Computed properties of Sn2In2STe4 (P-3m1)

Sn2In2STe4 was built from Sn2Sb2STe4 (P-3m1; itself a constructed crystal) by replacing Sb by In.

Our DFT code relaxed the cell in r2SCAN+rVV10, with our DFT code's soft PAW datasets, plane waves to 500 eV, Gaussian smearing of 0.1 eV. That geometry also served for LDA (GPAW). A copy was also relaxed with rVV10 (our DFT code).

Computing times, on virtual CPUs of a shared AMD EPYC server
Method | k-points | One run
r2SCAN+rVV10 (our DFT code) | 8×8×2 | 52 s on 1 CPU
rVV10 (our DFT code) | 8×8×2 | 43 s on 1 CPU
LDA (GPAW) | 8×8×2 | not given
r2SCAN-L (VASP) | 8×8×2 | not given
LAK (VASP) | 8×8×2 | not given
HSE06 (our DFT code) | 8×8×2 | 93 s on 6 CPUs
One run is the wall time to compute the 9-atom cell from scratch, at fixed geometry with those k-points, plus any analysis of its bands, orbitals and charges, which differs between methods.

The formation energy's elemental references include the S8 molecule. The density of states is a broadened average over interpolated bands, and can be 20% or more from the value at the Fermi level itself.

data_Sn2In2STe4
_symmetry_space_group_name_H-M 'P-3m1'
_symmetry_Int_Tables_number 164
_cell_length_a 4.278
_cell_length_b 4.278
_cell_length_c 17.029
_cell_angle_alpha 90
_cell_angle_beta 90
_cell_angle_gamma 120
loop_
_atom_site_label
_atom_site_fract_x
_atom_site_fract_y
_atom_site_fract_z
S1 0 0 0
Sn1 0.3333 0.6667 0.091
In1 0 0 0.3177
Te1 0.3333 0.6667 0.4036
Te2 0.6667 0.3333 0.2012

Method | Formation energy (eV/atom) | Volume per atom (Å³) | Density of states at E_F (states/eV per atom) | Highest phonon at Γ (cm⁻¹)
r2SCAN+rVV10 | −0.370 | 29.99 | 0.09 | 189
rVV10 | −0.311 | 31.36 | 0.22 | 172
LDA | n/a | n/a | 0.20 | n/a

It has no band gap in r2SCAN+rVV10. It has none in HSE06 either.

At 0 K, r2SCAN+rVV10 finds it unstable, with imaginary vibration at the zone centre (down to 51i cm⁻¹).